Relaxed structures: amorphous Co60Ta17Fe15B8

A learned potential made each cell by melting and quenching, and DFT then relaxed it at 0 K.

A cell of the glass, with its volume free (B8Co61Fe15Ta17), relaxed in r2SCAN:
101
Lattice="10.5996 0 0 0 10.5996 0 0 0 10.5996" pbc="T T T"
Ta 8.738 5.361 0.222
Ta 7.001 3.037 0.305
Fe 3.652 5.912 0.336
Co 9.976 0.373 0.622
Co 5.375 1.175 0.684
Fe 2.211 3.715 0.675
Co 2.125 10.59 1.057
Fe 5.962 5.27 1.184
Co 10.439 7.709 1.238
Fe 7.884 7.8 1.153
Co 2.653 8.081 1.167
Co 4.487 3.506 1.59
Co 5.222 7.56 1.607
Co 7.587 10.588 1.724
Fe 0.869 1.855 1.797
Co 8.798 2.094 1.831
Co 10.458 4.203 1.846
Co 4.468 9.92 1.844
Fe 1.533 5.717 2.005
Co 0.408 9.682 2.192
Co 3.349 1.596 2.447
Fe 8.051 4.16 2.56
Co 6.203 1.985 2.754
Co 3.778 5.93 2.856
Co 7.045 6.42 2.915
Ta 9.429 6.384 3.032
Co 6.448 8.814 3.141
Co 9.082 8.886 3.326
Co 2.515 10.004 3.324
Co 9.61 0.593 3.442
Ta 2.198 3.754 3.373
Co 5.912 4.359 3.537
Ta 1.49 7.663 3.521
Co 4.14 8.336 3.568
B 4.577 2.847 3.702
Co 10.237 2.948 3.798
Co 1.315 1.388 4.069
Fe 7.361 0.097 4.157
Ta 4.772 0.283 4.171
Ta 7.981 2.596 4.596
Fe 0.115 5.028 4.557
Co 5.599 6.723 4.665
B 3.486 6.907 4.721
Fe 0.53 9.902 4.78
Co 7.746 7.86 5.047
Co 3.259 2.187 5.068
Co 7.613 5.285 5.142
B 2.588 0.249 5.209
Ta 4.073 4.662 5.322
Co 1.917 6.082 5.609
Ta 10.201 7.573 5.6
Fe 5.708 2.651 5.693
Co 5.641 8.972 5.67
Co 10.178 1.361 5.757
Co 8.798 10.076 5.932
Fe 1.419 3.546 6.103
Ta 2.616 8.68 6.083
Co 9.553 3.774 6.26
Co 6.422 0.508 6.384
Co 4.095 0.448 6.619
B 7.513 3.769 6.691
B 0.287 5.483 6.652
Co 4.212 6.919 6.659
Co 1.814 1.269 6.871
Co 6.525 7.161 6.962
Co 5.791 4.873 7.12
Fe 8.239 1.685 7.216
Co 0.515 9.816 7.212
Co 3.87 2.879 7.27
Ta 8.634 5.855 7.553
Co 0.675 7.174 7.809
Fe 9.132 8.58 7.796
Co 10.555 2.337 7.865
Ta 2.684 5.35 7.873
Fe 4.898 8.949 8.02
Co 6.325 2.715 8.145
Co 7.249 9.888 8.085
Co 2.707 10.067 8.219
B 3.128 1.464 8.539
Co 0.079 4.703 8.49
Co 9.616 0.32 8.59
Co 8.475 3.577 8.662
Co 5.091 0.882 8.843
Co 1.957 3.163 8.855
Co 4.888 6.432 8.853
Co 2.854 7.673 9.043
Co 7.302 7.549 9.102
Co 6.718 5.135 9.409
Co 1.242 0.939 9.535
Ta 4.519 3.756 9.567
Co 9.591 7.208 9.623
Co 7.684 0.997 9.759
Ta 0.793 9.045 9.783
Ta 1.118 6.095 10.234
Co 8.723 9.349 10.205
Co 3.682 9.758 10.173
Ta 10.132 2.814 10.291
B 4.387 7.851 10.334
B 6.028 6.948 10.483
Ta 6.173 9.452 10.48
Co 3.26 1.694 10.589

A cell of the glass, with its volume free (B8Co59Fe15Ta17), relaxed in r2SCAN:
99
Lattice="10.5345 0 0 0 10.5345 0 0 0 10.5345" pbc="T T T"
Co 3.848 9.003 0.01
Co 4.966 0.805 0.297
Co 9.619 2.42 0.334
Ta 10.411 0.079 0.36
Co 2.527 0.38 0.427
B 1.739 9.001 0.406
Co 6.254 5.413 0.462
Co 0.18 6.325 0.488
Co 5.193 2.967 1.003
Co 3.923 4.917 1.034
Co 9.017 8.252 0.983
Co 2.477 7.076 1.126
Co 7.396 9.955 1.071
Co 8.323 6.099 1.222
B 8.365 1.141 1.343
Fe 1.462 2.479 1.352
Co 4.789 7.221 1.811
Ta 7.624 3.392 1.907
Co 9.965 4.299 1.932
Fe 5.186 9.535 1.881
Co 1.568 5.074 2.048
Co 0.477 8.375 2.143
Co 6.413 1.117 2.221
Co 2.773 9.079 2.305
B 10.063 6.512 2.545
Co 1.109 0.271 2.56
Ta 3.51 1.012 2.647
Fe 9.768 1.756 2.645
Co 5.644 4.875 2.675
Co 3.244 3.525 2.837
Ta 7.152 7.694 2.826
Co 3.439 5.916 3.147
Ta 9.124 9.907 3.124
B 6.708 9.958 3.297
Fe 5.465 2.652 3.545
Co 8.403 5.57 3.465
Fe 1.611 7.193 3.881
Ta 1.162 2.522 4.071
Co 0.271 5.207 4.131
Co 9.229 3.373 4.164
Co 5.56 6.424 4.345
Ta 4.162 8.58 4.265
Ta 7.641 1.32 4.607
Fe 5.168 0.402 4.705
Fe 6.912 4.18 4.675
Fe 4.331 4.242 4.817
Ta 9.584 7.516 4.833
Ta 1.222 9.914 4.842
Co 3.475 2.001 5.04
Fe 6.968 9.039 5.128
B 8.894 5.028 5.422
Co 3.392 6.372 5.39
Co 10.077 1.456 5.688
Co 2.212 4.203 5.664
Fe 7.359 6.611 5.67
Co 9.3 9.852 5.776
Co 5.857 2.432 6.128
Co 8.309 3.036 6.278
Co 10.507 3.918 6.262
Co 1.001 6.136 6.33
Fe 3.382 10.053 6.333
Co 5.202 7.631 6.464
Co 5.478 4.926 6.614
Co 2.365 8.073 6.649
B 7.558 4.826 6.684
B 4.297 1.304 6.773
Ta 1.799 1.63 6.925
Co 5.723 10.305 6.894
Co 9.091 6.078 7.221
Co 3.815 3.208 7.345
Fe 0.047 8.17 7.335
Co 7.738 0.876 7.422
Ta 7.856 8.586 7.454
Ta 3.336 5.817 7.739
Co 10.148 10.486 7.907
Co 1.461 3.909 8.065
Co 7.166 3.623 8.214
Ta 9.635 2.386 8.283
Ta 6.49 6.185 8.337
Co 4.448 8.532 8.361
Co 5.531 2.002 8.618
Fe 1.802 9.764 8.583
Fe 3.739 0.546 8.703
Co 0.399 5.957 8.663
Co 4.916 4.338 9.246
Co 6.092 10.175 9.218
Co 2.159 7.53 9.309
Co 1.194 1.664 9.426
Co 8.759 7.148 9.396
Co 8.466 9.849 9.455
Co 0.081 8.441 9.73
Fe 3.194 2.807 9.838
Ta 8.745 4.642 9.856
Co 2.404 5.233 10.001
Co 4.38 6.682 9.997
Co 7.436 1.659 10.113
B 6.615 3.557 10.161
Co 0.634 3.951 10.256
Ta 6.549 7.995 10.416

A cell of the glass, with its volume free (B8Co61Fe15Ta17), relaxed in r2SCAN:
101
Lattice="10.5892 0 0 0 10.5892 0 0 0 10.5892" pbc="T T T"
Co 2.492 4.393 0.056
Co 0.307 9.766 0.072
Co 2.628 0.153 0.236
Co 4.071 6.772 0.177
Co 4.764 3.918 0.345
Co 9.361 2.881 0.365
Fe 6.956 2.485 0.521
Co 8.73 8.769 0.544
Co 4.688 9.158 0.507
B 0.058 7.628 0.744
Ta 6.647 7.463 0.755
Co 1.228 2.385 0.984
Co 2.208 8.412 1.068
Ta 0.236 4.788 1.397
Co 3.792 2.106 1.48
Ta 9.22 0.649 1.61
Ta 7.772 4.803 1.572
B 1.384 10.21 1.781
Fe 2.862 5.632 1.911
Co 5.366 5.588 1.923
Co 9.142 7.019 2.201
Co 10.527 8.978 2.225
B 4.071 3.982 2.295
Fe 3.82 10.421 2.259
Co 1.073 6.884 2.497
Ta 6.37 0.837 2.597
Co 6.144 9.063 2.614
Co 5.868 3.311 2.671
Co 1.935 1.163 2.805
Co 2.219 3.547 2.832
Ta 4.073 7.735 2.799
Co 10.446 2.679 2.996
Co 8.144 2.849 2.995
Co 6.909 6.752 3.162
Co 8.43 9.161 3.267
Co 2.091 9.216 3.491
Fe 9.118 5.293 3.807
Co 0.137 0.09 3.851
Ta 4.04 2.152 4.016
Co 4.237 4.993 4.042
Fe 0.795 4.699 4.141
Co 8.677 0.884 4.244
Co 4.616 10.016 4.404
B 2.696 0.257 4.51
Co 2.318 6.482 4.481
Ta 0.122 7.918 4.523
Ta 6.663 4.733 4.742
Co 5.551 7.699 4.782
Co 8.261 7.303 4.933
Co 6.514 1.901 4.971
Fe 1.269 2.082 4.961
Ta 6.93 9.811 5.29
Ta 9.234 3.123 5.382
Fe 2.61 4.121 5.534
Co 3.065 8.392 5.534
Co 9.383 9.642 5.672
Co 10.54 5.878 5.92
Co 1.335 10.168 5.859
B 10.268 0.952 5.988
Co 3.78 0.755 6.232
Ta 4.299 6.25 6.355
Ta 4.822 3.262 6.526
Co 8.368 5.42 6.593
Co 8.26 0.946 6.699
Co 0.698 3.699 6.84
Fe 6.759 7.4 6.778
Co 4.971 9.106 6.865
Co 7.318 3.127 7.013
Co 9.246 7.739 7.004
Co 0.976 7.983 7.121
B 2.839 9.598 7.132
Co 1.91 5.782 7.324
Fe 5.936 0.835 7.492
Ta 1.804 1.428 7.57
Co 6.26 5.283 7.669
Fe 10.232 10.198 7.777
Co 9.739 2.246 8.014
Co 7.625 9.418 7.954
Co 2.903 3.774 8.125
Co 3.244 7.776 8.067
B 4.084 1.787 8.181
Co 10.19 5.86 8.254
Co 4.138 5.515 8.814
Co 7.828 7.021 8.837
Fe 4.017 10.259 8.766
Fe 5.625 3.244 8.921
Co 5.486 7.878 8.941
Fe 1.669 9.466 8.886
Co 7.484 1.701 8.99
Ta 8.335 4.238 9.04
Co 9.97 8.185 9.195
Co 0.546 3.84 9.3
Co 9.004 0.156 9.622
Fe 0.441 1.289 9.785
Co 2.814 2.208 9.785
Ta 1.594 6.648 9.778
B 3.269 8.52 9.934
Co 6.313 5.409 10.044
Co 5.013 1.318 10.213
Ta 6.752 10.191 10.409
Fe 9.307 6.221 10.483
